Relaxed point defects in Sr3CoC3N3 (P63/m)

Each is one defect in a periodic cell, named by the atoms that it adds and removes. Nearby atoms may have rearranged, and its site needn't be the most stable one. Unless it was free, the lattice is the bulk crystal's, which may come from another functional.

One interstitial C atom (C19Co6N18Sr18, charge +3, atomic moments summing to 0.8 μB), loosely relaxed in r2SCAN:
61
Lattice="8.6797 0 -5.3884 -4.3398 7.5168 -5.3884 4.3398 7.5168 5.3884" pbc="T T T"
N 3.25 5.253 -6.771
N 2.833 9.681 -6.843
Sr 5.372 10.385 -6.8
Sr 6.265 5.138 -6.747
Sr 1.378 6.949 -6.719
N 6.99 7.714 -6.661
N 7.561 12.676 -6.635
C 1.664 9.802 -6.544
N 9.561 2.116 -4.057
Sr 6.82 2.263 -4.122
C 9.339 3.334 -4.065
Sr 3.305 4.728 -4.131
Co -0.005 5.026 -4.058
Co 8.731 4.969 -4.065
C -1.736 5.146 -4.089
C 1.111 6.362 -4.066
C 9.687 6.416 -4.088
N 2.06 7.157 -4.057
Sr 2.667 9.611 -4.052
N 5.591 9.779 -4.126
C 5.079 10.912 -4.091
Co 4.317 12.469 -4.058
C 0.741 3.462 -4.033
C 7.006 5.11 -4.031
N 5.772 5.251 -4.011
Sr -1.604 7.869 -4.05
Sr 7.273 7.906 -3.996
C -0.006 10.061 -4.038
Sr 7.589 12.273 -3.994
C 5.29 13.901 -4.025
Co 0.002 10.028 -2.155
C 1.67 9.791 -1.55
C -0.652 11.601 -1.561
N 2.679 0.203 -1.46
N 3.212 5.123 -1.489
C -0.991 8.67 -1.546
Sr 1.33 6.936 -1.412
Sr 10.008 7.022 -1.355
N 6.851 7.667 -1.379
C 7.636 8.63 -1.381
N 11.635 9.569 -1.379
C 10.411 9.778 -1.379
Co 8.691 10.005 -1.376
Sr 5.433 10.332 -1.355
C 8.026 11.606 -1.382
Sr 2.001 12.691 -1.401
Sr 1.031 2.819 -1.338
Sr 6.306 5.197 -1.335
N 2.846 9.648 -1.277
C 3.372 1.151 -1.156
C 3.683 4.061 -1.143
Co 4.346 2.507 -0.529
Sr 3.34 4.974 1.334
C 6.942 5.259 1.327
N 5.784 5.695 1.339
N 1.705 7.444 1.262
Sr 7.27 7.983 1.26
N 1.369 12.796 1.266
N 10.342 7.4 1.391
Sr 2.524 9.822 1.388
N 5.583 9.844 1.378

One interstitial C atom (C19Co6N18Sr18, charge -1, atomic moments summing to 0.7 μB), loosely relaxed in r2SCAN:
61
Lattice="8.6797 0 -5.3884 -4.3398 7.5168 -5.3884 4.3398 7.5168 5.3884" pbc="T T T"
N 3.059 5.095 -6.775
N 7.027 7.615 -6.763
N 7.353 1.997 -6.711
Sr 6.237 5.194 -6.694
Sr 1.389 6.982 -6.714
N -1.783 7.655 -6.718
N 3.022 9.548 -6.7
C 1.8 9.76 -6.704
Sr 5.476 10.263 -6.73
N 7.576 12.738 -6.716
N 4.781 6.649 -4.306
C 5.733 5.86 -4.107
Sr 6.824 2.333 -4.013
C 9.375 3.365 -4.007
Sr 3.211 4.696 -4.046
Co -0.056 4.892 -4.026
Co 8.703 4.954 -3.986
C 6.778 5.078 -3.994
C -1.772 5.184 -4.016
N -2.969 5.504 -4.017
C 0.923 6.324 -4.024
C 9.697 6.371 -4.014
N 1.59 7.365 -4.02
Sr 7.271 7.944 -4.04
Sr -1.327 7.971 -4.035
Sr 2.609 9.655 -4.032
N 5.645 9.891 -4.029
C 5.075 10.99 -4.036
Sr 7.641 12.2 -4.037
Co 4.306 12.541 -4.031
C 2.575 12.75 -4.025
C 5.386 13.904 -4.027
N 6.229 14.812 -4.014
N 3.025 9.455 -1.358
C 1.82 9.752 -1.355
C 7.989 11.523 -1.355
C 3.352 1.092 -1.338
Co 4.412 2.465 -1.341
Sr 1.103 2.755 -1.319
C 3.694 4.047 -1.347
N 3.168 5.169 -1.341
Sr 6.306 5.154 -1.329
Sr 1.399 6.978 -1.322
Sr 10.103 6.988 -1.339
N 6.88 7.648 -1.325
C -0.919 8.613 -1.344
C 7.69 8.586 -1.336
C 10.476 9.745 -1.323
Co 0.101 10.016 -1.325
Co 8.749 9.963 -1.333
Sr 5.443 10.264 -1.33
C -0.621 11.595 -1.326
Sr 1.925 12.702 -1.325
N 1.236 2.238 1.37
Sr 3.276 4.701 1.359
N 5.707 5.504 1.38
N 1.927 7.232 1.357
Sr 7.323 7.99 1.358
Sr 2.468 9.712 1.355
N 5.451 9.67 1.363
C 4.992 10.823 1.361

One interstitial C atom (C19Co6N18Sr18, charge -3, atomic moments summing to 0.5 μB), loosely relaxed in r2SCAN:
61
Lattice="8.6797 0 -5.3884 -4.3398 7.5168 -5.3884 4.3398 7.5168 5.3884" pbc="T T T"
N 7.156 2.489 -6.844
N 3.291 5.378 -6.792
N -1.519 7.611 -6.802
N 6.715 7.679 -6.782
N 3.008 9.524 -6.794
N 7.302 12.493 -6.83
Sr 6.252 5.166 -6.689
Sr 1.336 7.032 -6.706
Sr 5.422 10.359 -6.698
Sr 7.183 2.042 -4.124
C 1.179 6.383 -4.059
N 2.019 7.293 -4.055
Sr -1.911 7.801 -4.103
Sr 7.731 12.702 -4.117
C 0.752 3.349 -3.979
C 9.442 3.618 -4.014
Sr 3.353 4.687 -4.044
Co 0.151 4.979 -4.048
C -1.575 5.051 -4.01
Co 8.651 5.156 -4.048
C 6.921 5.336 -4.04
N 5.71 5.601 -4.037
C 9.759 6.494 -3.977
Sr 7.284 8.072 -4.032
N 5.321 9.672 -4.043
Sr 2.386 9.78 -4.046
C 4.949 10.854 -4.044
Co 4.254 12.448 -4.046
C 2.539 12.722 -3.976
C 5.212 13.889 -4.042
C 6.146 2.315 -1.413
Sr 1.401 6.963 -1.36
C -1.075 8.546 -1.414
N 2.973 9.435 -1.353
C 1.763 9.702 -1.351
C 10.258 9.985 -1.379
C -0.76 11.42 -1.377
C 7.93 11.689 -1.411
C 3.472 1.149 -1.348
Sr 0.957 2.337 -1.276
Co 4.43 2.59 -1.347
C 3.734 4.184 -1.346
Sr 6.295 5.251 -1.348
N 3.363 5.366 -1.346
Sr 10.595 7.235 -1.291
N 6.666 7.744 -1.334
C 7.505 8.655 -1.33
Co 0.033 9.883 -1.342
Co 8.532 10.059 -1.348
Sr 5.327 10.35 -1.342
Sr 1.501 12.998 -1.262
C -0.001 0.003 -0.002
Sr 3.259 4.678 1.305
Sr 7.345 8.011 1.319
Sr 2.433 9.875 1.297
N 1.379 2.545 1.439
N 5.676 5.514 1.404
N 1.969 7.361 1.392
N 10.203 7.427 1.411
N 5.393 9.661 1.402
N 1.527 12.548 1.455

One interstitial N atom (C18Co6N19Sr18, charge +1), relaxed in r2SCAN:
61
Lattice="8.6797 0 -5.3884 -4.3398 7.5168 -5.3884 4.3398 7.5168 5.3884" pbc="T T T"
N 2.911 9.563 -6.871
Sr 6.262 5.173 -6.752
N 3.249 5.251 -6.778
Sr 5.369 10.325 -6.77
Sr 1.383 6.971 -6.736
C 1.725 9.779 -6.682
N 6.878 7.689 -6.616
N 7.581 12.722 -6.611
N 9.576 2.101 -4.067
Sr 6.805 2.262 -4.108
C 9.338 3.314 -4.06
Sr 3.316 4.726 -4.111
Co 8.741 4.957 -4.056
Co 0.012 5.059 -4.051
C -1.725 5.179 -4.072
C 1.138 6.395 -4.056
C 9.715 6.4 -4.074
N 2.072 7.205 -4.063
Sr -1.363 8.096 -4.062
Sr 2.348 9.768 -4.06
N 5.7 9.857 -4.088
N 0.007 10.006 -4.065
C 5.054 10.916 -4.074
Co 4.288 12.48 -4.065
C 0.724 3.479 -4.047
C 7.018 5.137 -4.048
N 5.785 5.303 -4.038
Sr 7.345 7.938 -4.007
Sr 7.571 12.2 -4.005
C 5.303 13.884 -4.044
Co 0.005 10.003 -1.8
N 2.543 0.18 -1.483
N 3.275 5.225 -1.487
Sr 1.03 2.808 -1.353
Sr 6.282 5.209 -1.352
Sr 1.387 6.974 -1.381
Sr 10.051 7.004 -1.362
N 6.843 7.682 -1.385
C -1.046 8.626 -1.44
C 7.641 8.634 -1.362
N 11.634 9.547 -1.385
C 1.725 9.788 -1.438
C 10.414 9.777 -1.362
Sr 5.411 10.33 -1.362
C -0.663 11.601 -1.437
C 8.025 11.606 -1.363
Sr 1.946 12.716 -1.382
C 3.3 1.119 -1.294
C 3.687 4.092 -1.295
Co 8.696 10.008 -1.34
N 2.915 9.613 -1.225
Co 4.35 2.493 -0.95
Sr 3.381 4.63 1.327
C 6.908 5.271 1.328
N 5.739 5.672 1.329
N 1.632 7.487 1.298
Sr 7.269 7.991 1.281
N 1.374 12.672 1.298
N 10.389 7.362 1.358
N 5.544 9.848 1.351
Sr 2.474 9.868 1.385

One interstitial N atom (C18Co6N19Sr18, charge +3, atomic moments summing to 2 μB), loosely relaxed in r2SCAN:
61
Lattice="8.6797 0 -5.3884 -4.3398 7.5168 -5.3884 4.3398 7.5168 5.3884" pbc="T T T"
N 2.856 9.651 -6.87
N 3.247 5.251 -6.774
Sr 5.363 10.375 -6.796
Sr 6.261 5.134 -6.739
Sr 1.382 6.949 -6.727
N 6.961 7.697 -6.633
C 1.694 9.8 -6.564
N 7.562 12.666 -6.633
N 9.589 2.116 -4.059
Sr 6.836 2.265 -4.135
C 9.351 3.331 -4.063
Sr 3.304 4.756 -4.141
Co 8.744 4.967 -4.062
Co -0.002 5.054 -4.057
C -1.735 5.169 -4.084
C 1.115 6.394 -4.061
C 9.708 6.41 -4.081
N 2.049 7.206 -4.056
Sr -1.526 7.951 -4.053
Sr 2.56 9.7 -4.052
N 5.637 9.813 -4.116
C 5.068 10.916 -4.085
Co 4.294 12.47 -4.058
C 0.747 3.49 -4.039
C 7.015 5.106 -4.036
N 5.781 5.246 -4.016
Sr 7.293 7.903 -3.987
N 0.011 10.009 -4.039
Sr 7.571 12.262 -3.989
C 5.273 13.899 -4.033
Co 0.008 10.008 -2.111
N 2.633 0.199 -1.489
N 3.226 5.124 -1.486
C -1.021 8.647 -1.528
C 1.702 9.796 -1.529
C -0.654 11.583 -1.529
Sr 1.352 6.942 -1.403
Sr 10.017 7.021 -1.353
N 6.842 7.675 -1.382
C 7.635 8.632 -1.377
N 11.635 9.563 -1.382
C 10.411 9.778 -1.377
Co 8.693 10.005 -1.373
Sr 5.443 10.339 -1.353
C 8.027 11.605 -1.379
Sr 1.985 12.705 -1.403
Sr 1.017 2.821 -1.343
Sr 6.308 5.21 -1.345
C 3.336 1.134 -1.179
C 3.687 4.047 -1.179
N 2.871 9.65 -1.247
Co 4.351 2.49 -0.576
Sr 3.335 4.848 1.336
C 6.915 5.252 1.324
N 5.746 5.658 1.333
N 1.707 7.45 1.272
Sr 7.251 7.971 1.251
N 1.366 12.76 1.27
N 10.336 7.392 1.382
Sr 2.527 9.837 1.401
N 5.589 9.871 1.37

One interstitial N atom (C18Co6N19Sr18, charge -1), loosely relaxed in r2SCAN:
61
Lattice="8.6797 0 -5.3884 -4.3398 7.5168 -5.3884 4.3398 7.5168 5.3884" pbc="T T T"
N 3.229 5.266 -6.759
N 2.952 9.523 -6.763
Sr 6.247 5.246 -6.739
Sr 1.363 7.027 -6.716
N 6.832 7.698 -6.686
C 7.639 8.643 -6.67
Sr 5.4 10.291 -6.706
N 7.591 12.798 -6.684
N -0.033 10.012 -4.741
Sr 6.783 2.275 -4.105
Sr 3.307 4.729 -4.106
N 9.621 2.151 -4.004
C 0.675 3.441 -4.029
C 9.317 3.351 -4.009
Co 0.008 5.045 -4.024
Co 8.701 4.981 -4.039
C -1.725 5.249 -4.032
C 6.979 5.218 -4.034
N 5.758 5.44 -4.043
C 1.104 6.398 -4.017
C 9.741 6.381 -4.033
N 1.987 7.266 -4.012
Sr 7.331 7.998 -4.036
Sr -1.308 8.163 -4.024
Sr 2.221 9.839 -4.029
N 5.53 9.802 -4.024
C 4.99 10.915 -4.033
Sr 7.594 12.206 -4.037
Co 4.291 12.515 -4.034
C 5.353 13.888 -4.035
C 3.288 1.126 -1.489
C 6.097 2.267 -1.48
Co 4.359 2.514 -1.466
C 3.68 4.132 -1.484
N 2.49 0.2 -1.371
N 3.257 5.278 -1.368
Sr 10.092 7.001 -1.351
N 6.84 7.691 -1.373
C 7.638 8.643 -1.364
N 11.638 9.585 -1.374
C 10.417 9.808 -1.365
Sr 5.358 10.309 -1.352
C 8.009 11.622 -1.361
Sr 1.075 2.815 -1.318
Sr 6.246 5.206 -1.327
Sr 1.405 7.051 -1.323
N 2.943 9.566 -1.299
C 1.724 9.807 -1.282
Co 8.691 10.024 -1.349
C -0.674 11.626 -1.281
Sr 1.868 12.741 -1.324
Co 0.002 10.028 -1.195
N 10.489 7.325 1.346
Sr 7.271 8.01 1.286
Sr 3.374 4.546 1.366
C 6.911 5.28 1.371
N 5.719 5.619 1.374
N 1.767 7.397 1.359
N 5.455 9.797 1.352
Sr 2.435 9.862 1.352
N 1.384 12.884 1.361

One interstitial N atom (C18Co6N19Sr18, charge -3), loosely relaxed in r2SCAN:
61
Lattice="8.6797 0 -5.3884 -4.3398 7.5168 -5.3884 4.3398 7.5168 5.3884" pbc="T T T"
N 7.159 2.429 -6.83
N 3.303 5.399 -6.813
N -1.477 7.632 -6.832
N 6.689 7.681 -6.812
N 3.034 9.463 -6.816
N 7.341 12.503 -6.829
Sr 6.287 5.153 -6.691
Sr 1.318 7.018 -6.689
Sr 5.421 10.382 -6.692
Sr 7.253 1.91 -4.138
Sr -1.961 7.801 -4.138
Sr 7.742 12.847 -4.139
C 0.743 3.328 -3.961
C 9.423 3.622 -4.026
Sr 3.369 4.678 -4.044
Co 0.145 4.961 -4.047
C -1.576 5.068 -4.027
Co 8.66 5.168 -4.045
C 6.93 5.36 -4.045
N 5.718 5.613 -4.044
C 1.182 6.359 -4.047
C 9.777 6.502 -3.959
N 2.013 7.276 -4.042
Sr 7.286 8.093 -4.043
N 5.308 9.667 -4.043
Sr 2.369 9.769 -4.046
C 4.915 10.84 -4.046
Co 4.214 12.432 -4.047
C 2.501 12.737 -3.96
C 5.17 13.866 -4.028
C 3.512 1.172 -1.363
C 6.184 2.301 -1.429
C -1.093 8.538 -1.431
C 10.259 9.968 -1.362
C -0.741 11.416 -1.365
C 7.937 11.71 -1.429
Sr 0.947 2.192 -1.253
Co 4.471 2.604 -1.345
C 3.769 4.196 -1.343
Sr 6.313 5.265 -1.347
N 3.375 5.37 -1.347
Sr 1.4 6.943 -1.347
Sr 10.643 7.235 -1.253
N 6.671 7.762 -1.347
C 7.501 8.681 -1.342
N 2.966 9.422 -1.345
C 1.755 9.677 -1.345
Co 0.025 9.872 -1.348
Co 8.539 10.078 -1.35
Sr 5.311 10.359 -1.343
Sr 1.431 13.128 -1.245
N -0.001 0.005 -0.004
Sr 3.259 4.653 1.298
Sr 7.364 8.026 1.299
Sr 2.395 9.889 1.298
N 1.339 2.534 1.438
N 5.652 5.575 1.426
N 1.995 7.36 1.423
N 10.159 7.406 1.44
N 5.383 9.64 1.423
N 1.524 12.606 1.441

One interstitial N atom (C18Co6N19Sr18, charge +2, atomic moments summing to 1 μB), relaxed in r2SCAN:
61
Lattice="8.6797 0 -5.3884 -4.3398 7.5168 -5.3884 4.3398 7.5168 5.3884" pbc="T T T"
N 2.878 9.629 -6.882
N 3.248 5.249 -6.774
Sr 5.359 10.342 -6.776
Sr 6.258 5.147 -6.75
Sr 1.384 6.961 -6.735
N 6.891 7.684 -6.598
C 1.703 9.795 -6.613
N 7.572 12.67 -6.639
N 9.571 2.115 -4.065
Sr 6.814 2.265 -4.127
C 9.344 3.331 -4.062
Sr 3.303 4.756 -4.128
Co 8.752 4.972 -4.056
Co 0.009 5.072 -4.05
C -1.727 5.178 -4.081
C 1.126 6.416 -4.058
N 2.052 7.237 -4.057
Sr -1.459 8.036 -4.057
Sr 2.443 9.789 -4.055
N 5.669 9.836 -4.098
C 5.063 10.919 -4.079
Co 4.298 12.48 -4.067
C 0.739 3.5 -4.044
C 7.025 5.119 -4.04
N 5.789 5.252 -4.023
Sr 7.321 7.932 -3.996
N 0.001 9.985 -4.044
Sr 7.573 12.225 -3.995
C 5.296 13.896 -4.04
Co 0.001 9.975 -1.952
N 2.569 0.182 -1.518
N 3.244 5.149 -1.477
C -1.056 8.615 -1.495
C 1.71 9.794 -1.486
C -0.656 11.562 -1.48
Sr 1.023 2.82 -1.352
Sr 1.379 6.959 -1.394
Sr 10.041 7.022 -1.352
N 6.839 7.676 -1.384
C 7.635 8.629 -1.372
N 11.638 9.567 -1.384
C 10.414 9.781 -1.372
Co 8.694 10.002 -1.36
Sr 5.431 10.336 -1.36
C 8.026 11.603 -1.371
Sr 1.97 12.714 -1.392
Sr 6.299 5.208 -1.346
C 3.295 1.111 -1.217
C 3.691 4.044 -1.236
N 2.892 9.644 -1.232
Co 4.343 2.466 -0.747
Sr 3.365 4.749 1.33
C 6.919 5.264 1.324
N 5.743 5.65 1.326
C 1.055 6.405 1.311
N 1.721 7.453 1.287
Sr 7.263 7.983 1.263
N 1.372 12.698 1.279
N 10.367 7.384 1.368
Sr 2.51 9.861 1.396
N 5.576 9.877 1.359

Sr in place of one Co atom (C18Co5N18Sr19, charge +1, atomic moments summing to 0.9 μB), loosely relaxed in r2SCAN:
60
Lattice="8.6797 0 -5.3884 -4.3398 7.5168 -5.3884 4.3398 7.5168 5.3884" pbc="T T T"
Sr 6.267 5.172 -6.752
N 3.296 5.368 -6.81
Sr 1.374 7.027 -6.817
N 2.845 9.489 -6.771
N 7.264 2.42 -6.738
N 7.14 7.485 -6.677
Sr 5.284 9.304 -6.65
Co 4.347 12.513 -4.262
N 9.553 1.781 -4.18
C 5.032 10.893 -4.229
C 5.38 13.925 -4.193
C 0.682 3.432 -4.088
Sr 3.227 4.689 -4.12
Co 0.024 5.045 -4.129
C -1.705 5.244 -4.097
N 5.694 5.428 -4.12
C 1.088 6.422 -4.102
N 1.863 7.39 -4.082
Sr -1.279 7.951 -4.113
N 5.479 9.737 -4.099
Sr 2.407 9.895 -4.112
Sr 7.601 12.193 -4.109
Sr 6.688 2.415 -4.026
Sr 7.459 8.006 -3.969
C 9.503 2.936 -3.766
C 6.836 5.246 -3.686
C 9.961 6.571 -3.747
Sr 8.897 4.862 -2.232
N 2.484 0.145 -1.431
C 3.27 1.096 -1.409
C 5.987 2.293 -1.371
Co 4.274 2.513 -1.371
Sr 1.05 2.787 -1.361
C 3.507 4.052 -1.38
N 3.044 5.209 -1.351
Sr 1.412 7.078 -1.389
N 6.676 7.862 -1.355
C 7.566 8.723 -1.354
N 2.926 9.657 -1.424
C 1.71 9.873 -1.428
Co -0.019 10.026 -1.413
C 10.355 10.019 -1.384
Co 8.641 10.089 -1.392
Sr 5.359 10.355 -1.436
C -0.705 11.621 -1.39
C 7.975 11.696 -1.412
Sr 1.88 12.733 -1.413
N -1.047 12.814 -1.394
Sr 5.678 5.593 -1.271
Sr 10.719 7.435 -1.265
C -0.879 8.546 -1.349
C 6.958 5.221 1.22
N 1.929 7.523 1.209
Sr 3.275 4.63 1.347
N 5.73 5.409 1.336
N 10.448 7.411 1.321
Sr 7.323 8.015 1.282
N 5.451 9.787 1.331
Sr 2.439 9.996 1.265
N 1.402 12.896 1.314

Sr in place of one Co atom (C18Co5N18Sr19, charge +3, atomic moments summing to 0.8 μB), loosely relaxed in r2SCAN:
60
Lattice="8.6797 0 -5.3884 -4.3398 7.5168 -5.3884 4.3398 7.5168 5.3884" pbc="T T T"
Sr 6.263 5.201 -6.914
N 7.375 2.07 -6.758
N 3.265 5.257 -6.773
Sr 1.48 7.077 -6.787
N 7.074 7.606 -6.755
N 3.103 9.681 -6.783
Sr 5.621 9.989 -6.642
C -1.719 5.186 -4.167
Co 4.308 12.516 -4.184
Sr 6.695 2.295 -4.103
Sr 3.191 4.608 -4.059
Co -0.005 4.859 -4.141
C 1.011 6.276 -4.129
N 1.756 7.265 -4.084
Sr -1.284 7.984 -4.142
Sr 2.481 9.744 -4.111
C 5.026 10.936 -4.129
Sr 7.679 12.229 -4.1
C 5.393 13.872 -4.096
C 5.996 5.209 -4.046
Sr 7.422 8.1 -4.048
N 5.581 9.822 -4.038
N 6.205 14.818 -4.047
C 9.212 3.352 -3.751
C 9.542 6.294 -3.675
N 5.474 6.159 -3.555
Sr 7.665 4.965 -1.865
Sr 1.157 2.696 -1.457
Sr 5.477 10.526 -1.451
Sr 1.98 12.802 -1.499
N 2.606 0.229 -1.405
C 3.434 1.154 -1.425
C 6.215 2.351 -1.403
Co 4.486 2.535 -1.445
C 3.695 4.065 -1.362
Sr 1.176 6.827 -1.42
N 7.09 7.589 -1.393
C -0.816 8.576 -1.403
C 7.807 8.609 -1.391
N 3.128 9.047 -1.372
C 1.977 9.531 -1.398
C 10.499 9.847 -1.404
Co 0.267 9.918 -1.411
Co 8.778 10.038 -1.402
C -0.465 11.507 -1.373
C 8.07 11.626 -1.39
N -0.986 12.631 -1.385
N 3.029 5.124 -1.323
Sr 10.503 7.14 -1.269
Sr 4.692 7.021 -1.004
N 5.718 5.634 1.047
C 6.906 5.29 1.074
N 5.423 9.591 1.17
C 5 10.763 1.231
N 1.431 13.047 1.23
N 1.357 2.518 1.294
Sr 3.25 4.568 1.348
N 1.734 7.056 1.294
Sr 7.479 8.018 1.3
Sr 2.442 9.728 1.272

Sr in place of one Co atom (C18Co5N18Sr19, charge -1), loosely relaxed in r2SCAN:
60
Lattice="8.6797 0 -5.3884 -4.3398 7.5168 -5.3884 4.3398 7.5168 5.3884" pbc="T T T"
N 3.222 5.298 -6.819
Sr 1.421 7.05 -6.812
N 2.904 9.474 -6.755
N 7.297 2.396 -6.723
Sr 6.2 5.22 -6.718
N 7.163 7.497 -6.72
Sr 5.397 9.497 -6.695
C 5.039 10.908 -4.199
Co 4.337 12.52 -4.245
C 5.382 13.925 -4.185
C 0.691 3.408 -4.09
Sr 3.191 4.673 -4.121
Co 0.007 5.008 -4.13
C -1.725 5.21 -4.08
N 5.562 5.532 -4.147
C 1.054 6.4 -4.096
N 1.821 7.376 -4.071
Sr -1.317 7.912 -4.112
N 5.512 9.757 -4.09
Sr 2.436 9.87 -4.103
Sr 7.595 12.226 -4.113
Sr 6.756 2.403 -4.014
Sr 7.443 7.986 -4.012
C 9.431 3.097 -3.751
C 6.702 5.28 -3.715
C 9.87 6.538 -3.724
Sr 8.7 4.926 -2.268
N 2.519 0.139 -1.429
C 3.326 1.078 -1.412
C 6.05 2.296 -1.373
Co 4.32 2.501 -1.397
C 3.502 4.014 -1.382
N 6.712 7.824 -1.37
C -0.855 8.558 -1.378
C 7.624 8.668 -1.371
N 2.961 9.602 -1.423
C 1.749 9.865 -1.42
Co 0.022 10.039 -1.413
C 10.392 10.015 -1.375
Co 8.669 10.06 -1.384
Sr 5.385 10.29 -1.435
C -0.673 11.639 -1.384
C 7.951 11.639 -1.418
Sr 1.873 12.73 -1.418
N -0.967 12.846 -1.366
Sr 1.073 2.753 -1.328
N 2.957 5.138 -1.344
Sr 5.571 5.626 -1.291
Sr 1.394 7.071 -1.342
Sr 10.695 7.416 -1.313
N 1.099 1.978 1.213
C 6.938 5.217 1.21
N 1.872 7.494 1.227
N 5.711 5.416 1.319
N 10.479 7.394 1.305
Sr 7.333 7.99 1.281
N 5.497 9.775 1.337
Sr 2.484 9.907 1.264
N 1.388 12.907 1.334
Sr 3.207 4.671 1.378

Sr in place of one Co atom (C18Co5N18Sr19, charge -3), loosely relaxed in r2SCAN:
60
Lattice="8.6797 0 -5.3884 -4.3398 7.5168 -5.3884 4.3398 7.5168 5.3884" pbc="T T T"
N 3.242 5.32 -6.82
Sr 1.45 7.111 -6.809
N -1.732 7.601 -6.811
N 2.92 9.528 -6.776
N 7.292 2.467 -6.739
Sr 6.173 5.197 -6.692
N 7.153 7.471 -6.707
Sr 5.423 9.547 -6.706
N 5.558 5.485 -4.158
C 5.048 10.901 -4.19
Co 4.363 12.519 -4.227
C 5.394 13.938 -4.18
C 0.729 3.431 -4.097
Sr 3.203 4.745 -4.103
Co 0.013 5.024 -4.14
C -1.719 5.198 -4.09
C 1.05 6.424 -4.099
N 1.792 7.424 -4.06
Sr -1.293 7.915 -4.106
N 5.482 9.734 -4.084
Sr 2.435 9.896 -4.113
Sr 7.595 12.235 -4.115
Sr 6.821 2.4 -4.024
Sr 7.365 7.905 -3.991
C 9.467 3.079 -3.762
C 6.716 5.228 -3.727
C 9.852 6.562 -3.739
Sr 8.698 4.912 -2.331
C 3.386 1.058 -1.399
C 6.067 2.39 -1.391
Co 4.321 2.519 -1.382
C 3.455 4.025 -1.373
C -0.873 8.537 -1.358
C 7.652 8.623 -1.362
N 2.943 9.698 -1.424
C 1.719 9.909 -1.411
Co -0.009 10.03 -1.406
C 10.38 10.037 -1.385
Co 8.647 10.064 -1.392
Sr 5.396 10.229 -1.424
C -0.765 11.614 -1.402
C 7.926 11.642 -1.408
N -1.069 12.822 -1.379
Sr 1.797 12.756 -1.409
Sr 1.098 2.592 -1.331
N 2.942 5.17 -1.349
Sr 5.595 5.552 -1.327
Sr 1.437 7.121 -1.319
Sr 10.629 7.453 -1.339
N 6.737 7.772 -1.348
N 1.108 1.934 1.221
C 6.959 5.186 1.216
N 5.723 5.319 1.33
N 10.5 7.401 1.312
N 1.88 7.53 1.259
Sr 7.288 7.945 1.293
N 5.526 9.791 1.331
Sr 2.548 9.887 1.275
N 1.389 12.885 1.333
Sr 3.184 4.773 1.351

Sr in place of one Co atom (C18Co5N18Sr19, charge +2, atomic moments summing to 0.4 μB), loosely relaxed in r2SCAN:
60
Lattice="8.6797 0 -5.3884 -4.3398 7.5168 -5.3884 4.3398 7.5168 5.3884" pbc="T T T"
N 4.955 9.081 -9.097
N 7.204 2.321 -6.776
C 3.776 4.511 -6.785
N 3.639 5.755 -6.752
Sr 1.198 7.026 -6.823
N 2.888 9.83 -6.809
N 7.425 12.886 -6.795
Sr 6.562 5.124 -6.745
N 7.148 7.554 -6.704
Sr 4.666 8.116 -6.524
N 5.288 9.649 -4.359
C 4.979 10.846 -4.334
N 1.889 7.435 -4.168
Co 4.365 12.506 -4.185
Sr 6.651 2.414 -4.073
Sr 3.414 4.824 -4.107
Co 0.116 5.032 -4.139
C -1.619 5.235 -4.118
N -2.839 5.434 -4.066
N 6.053 5.43 -4.073
C 1.153 6.43 -4.137
Sr -1.215 7.97 -4.058
Sr 2.332 9.97 -4.105
Sr 7.671 12.308 -4.107
C 5.364 13.932 -4.118
Sr 7.432 7.998 -4.006
C 9.79 6.297 -3.752
C 7.184 5.113 -3.648
Sr 9.192 4.217 -1.981
Sr 1.047 2.792 -1.485
Sr 5.275 10.367 -1.491
N 2.509 0.191 -1.372
C 3.256 1.179 -1.379
C 5.991 2.456 -1.406
Co 4.269 2.592 -1.395
C 3.574 4.178 -1.409
N 3.211 5.366 -1.379
Sr 1.412 7.142 -1.409
N 6.884 7.912 -1.365
C 7.6 8.924 -1.372
N 2.853 9.633 -1.413
C 1.644 9.914 -1.429
Co -0.076 10.144 -1.422
C 10.311 10.05 -1.417
Co 8.611 10.351 -1.407
C -0.794 11.734 -1.407
Sr 1.834 12.785 -1.393
Sr 5.922 5.558 -1.279
Sr 10.199 7.391 -1.277
C -0.987 8.684 -1.34
Sr 2.397 9.895 1.247
C 5.039 10.903 1.249
Sr 3.292 4.658 1.28
C 6.98 5.237 1.296
N 5.753 5.454 1.345
N 1.467 7.429 1.293
N 10.375 7.464 1.349
Sr 7.287 8.057 1.306
N 5.329 9.701 1.267
C 1.219 2.559 1.385

Sr in place of one Co atom (C18Co5N18Sr19, charge -2, atomic moments summing to 0.5 μB), loosely relaxed in r2SCAN:
60
Lattice="8.6797 0 -5.3884 -4.3398 7.5168 -5.3884 4.3398 7.5168 5.3884" pbc="T T T"
N 3.221 5.299 -6.825
Sr 1.453 7.098 -6.809
N -1.768 7.633 -6.811
N 2.929 9.529 -6.774
N 7.295 2.451 -6.725
Sr 6.18 5.212 -6.707
N 7.172 7.478 -6.712
Sr 5.427 9.537 -6.706
C 5.043 10.908 -4.197
Co 4.347 12.52 -4.242
C 5.381 13.935 -4.179
C 0.706 3.41 -4.094
Sr 3.191 4.692 -4.114
Co 0.013 5.009 -4.145
C -1.719 5.196 -4.087
N 5.545 5.54 -4.149
C 1.056 6.405 -4.105
N 1.81 7.394 -4.069
Sr -1.299 7.897 -4.115
N 5.499 9.75 -4.089
Sr 2.436 9.883 -4.112
Sr 7.595 12.246 -4.118
Sr 6.819 2.394 -4.019
Sr 7.404 7.948 -3.995
C 9.46 3.089 -3.756
C 6.689 5.261 -3.72
C 9.849 6.539 -3.727
Sr 8.685 4.917 -2.275
C 3.373 1.067 -1.403
C 6.071 2.365 -1.389
Co 4.331 2.515 -1.392
C 3.48 4.016 -1.376
N 6.704 7.813 -1.353
C -0.858 8.547 -1.365
C 7.625 8.65 -1.361
N 2.954 9.617 -1.424
C 1.741 9.881 -1.413
Co 0.014 10.032 -1.405
C 10.385 10.028 -1.371
Co 8.656 10.057 -1.383
Sr 5.384 10.274 -1.428
C -0.731 11.619 -1.394
C 7.938 11.634 -1.418
N -1.035 12.827 -1.374
Sr 1.804 12.762 -1.412
Sr 1.091 2.639 -1.343
N 2.952 5.151 -1.344
Sr 5.578 5.589 -1.306
Sr 1.415 7.081 -1.338
Sr 10.653 7.431 -1.326
N 1.138 1.969 1.212
C 6.945 5.202 1.219
N 1.857 7.502 1.238
N 5.712 5.361 1.329
N 10.481 7.404 1.31
Sr 7.318 7.97 1.288
N 5.515 9.776 1.332
Sr 2.512 9.901 1.268
N 1.391 12.888 1.338
Sr 3.195 4.726 1.365
